Relaxed structures: P-62m TaN(11-20) on Fm-3m NaBr(100)

2 cells of TaN(11-20) on 3 of NaBr(100), with [0001] along [001]; the film is strained by +1.4% and −1.8% in the plane and +0.6% along its normal. The learned potential PET-MAD placed the film on the substrate, for up to three pairs of terminations. DFT then relaxed up to 6 Å on each side of the interface, with the rest of the substrate held and the rest of the film rigid, and the same atoms of each slab alone.

The interface (21 Br, 30 N, 21 Na and 30 Ta atoms), relaxed in r2SCAN+rVV10:
102
Lattice="4.165 4.165 0 -8.3299 4.165 0 0 0 46.08" pbc="T T F"
Br -2.081 2.077 7.098
Br -6.246 6.242 7.098
Br -2.081 6.242 7.098
Na -4.162 4.162 7.227
Na 0.003 4.162 7.227
Na -4.162 8.327 7.227
Na -2.074 2.085 10.089
Br -4.165 4.162 10.126
Br 0 4.162 10.126
Na -6.239 6.25 10.089
Na -2.074 6.25 10.089
Br -4.165 8.327 10.126
Na 0 0 13.059
Br -2.083 2.083 13.059
Br 2.083 2.083 13.059
Na -4.165 4.165 13.059
Na 0 4.165 13.059
Br -2.082 6.247 13.059
Br 0 0 16.004
Na -2.083 2.083 16.004
Na 2.083 2.083 16.004
Br -4.165 4.165 16.004
Br 0 4.165 16.004
Na -2.082 6.247 16.004
Na 0 0 18.949
Br -2.083 2.083 18.949
Br 2.083 2.083 18.949
Na -4.165 4.165 18.949
Na 0 4.165 18.949
Br -2.082 6.247 18.949
Br -0.008 0.004 21.849
Na -2.087 2.084 21.852
Br -4.166 4.163 21.85
Br -0.004 4.166 21.881
Na -6.245 6.242 21.881
Na -2.093 6.255 21.879
Na -0.057 0.051 24.739
Br -2.085 2.079 24.748
Na -4.117 4.112 24.743
Na -0.004 4.164 24.785
Br -6.193 6.184 24.816
Br -2.152 6.31 24.81
N 0.13 1.911 27.513
N -4.336 2.271 27.51
N 2.242 4.023 27.513
N -2.286 4.323 27.509
N -6.269 4.172 27.904
N -4.185 6.255 27.904
Ta 2.032 2.122 28.316
Ta -2.072 6.222 28.313
Ta -0.047 0.036 28.38
Ta -1.065 3.131 28.431
Ta -4.159 4.145 28.379
Ta 1.021 5.216 28.432
N 0.847 1.235 30.023
N -5.051 2.941 30.021
N 2.919 3.307 30.022
N -2.958 5.035 30.021
N -1.06 3.13 30.484
N 1.021 5.211 30.484
Ta -1.051 1.044 31.038
Ta -3.153 3.133 31.037
Ta 1.033 3.125 31.033
Ta -6.267 4.17 31.043
Ta -1.071 5.216 31.031
Ta -4.184 6.253 31.042
N 0.158 1.926 32.609
N -4.362 2.251 32.609
N 2.24 4.009 32.609
N -2.279 4.333 32.609
N -6.267 4.17 33.091
N -4.184 6.252 33.091
Ta 2.059 2.092 33.645
Ta -4.181 4.167 33.644
Ta 4.142 4.174 33.645
Ta -2.098 6.249 33.644
Ta -1.06 3.131 33.669
Ta 1.023 5.213 33.669
N 0.877 1.191 35.259
N -5.083 2.988 35.262
N 2.959 3.274 35.259
N -3.001 5.07 35.262
N -1.064 3.132 35.662
N 1.018 5.215 35.662
Ta -1.065 1.051 36.217
Ta -3.142 3.129 36.222
Ta 1.017 3.133 36.217
Ta -1.06 5.211 36.222
Ta -6.27 4.175 36.397
Ta -4.187 6.258 36.397
N 0.046 2.021 37.81
N -4.25 2.151 37.823
N 2.129 4.104 37.81
N -2.167 4.234 37.823
Ta -0.032 0.018 38.674
Ta 2.051 2.1 38.674
Ta -4.167 4.154 38.684
Ta -2.084 6.237 38.684
N -6.258 4.165 38.767
N -4.176 6.248 38.767
Ta -1.053 3.122 39.043
Ta 1.029 5.204 39.043

The strained slab of P-62m TaN(11-20) alone (30 N and 30 Ta atoms), relaxed in r2SCAN+rVV10:
60
Lattice="4.165 4.165 0 -8.3299 4.165 0 0 0 25.6" pbc="T T F"
N 0.146 1.919 7.036
N -4.356 2.253 7.037
N 2.228 4.001 7.036
N -2.274 4.335 7.037
N -6.27 4.168 7.43
N -4.187 6.251 7.43
Ta -0.053 0.037 7.879
Ta 2.029 2.119 7.879
Ta -4.155 4.136 7.879
Ta -2.073 6.219 7.879
Ta -1.063 3.127 7.952
Ta 1.019 5.21 7.952
N 0.837 1.229 9.551
N -5.048 2.942 9.551
N 2.919 3.312 9.551
N -2.966 5.024 9.551
N -1.064 3.127 10.009
N 1.018 5.209 10.009
Ta -1.056 1.043 10.564
Ta -3.155 3.128 10.564
Ta 1.026 3.125 10.564
Ta -6.271 4.168 10.569
Ta -1.073 5.211 10.564
Ta -4.189 6.25 10.569
N 0.154 1.924 12.137
N -4.366 2.248 12.137
N 2.236 4.006 12.137
N -2.283 4.33 12.137
N -6.271 4.167 12.619
N -4.188 6.249 12.619
Ta 2.055 2.089 13.173
Ta -1.064 3.128 13.197
Ta -4.185 4.164 13.172
Ta 4.138 4.172 13.173
Ta 1.019 5.21 13.197
Ta -2.102 6.246 13.172
N 0.872 1.188 14.787
N -5.087 2.985 14.79
N 2.955 3.271 14.787
N -3.005 5.067 14.79
N -1.068 3.129 15.19
N 1.014 5.212 15.19
Ta -1.069 1.048 15.745
Ta -3.146 3.126 15.75
Ta 1.013 3.131 15.745
Ta -1.064 5.208 15.75
Ta -6.274 4.172 15.925
Ta -4.191 6.255 15.925
N 0.042 2.018 17.338
N 2.125 4.101 17.338
N -4.254 2.148 17.351
N -2.171 4.231 17.351
Ta 2.047 2.097 18.202
Ta -4.171 4.151 18.212
Ta 4.129 4.18 18.202
Ta -2.088 6.234 18.212
N -6.262 4.162 18.295
N -4.18 6.245 18.295
Ta -1.057 3.119 18.57
Ta 1.025 5.201 18.57
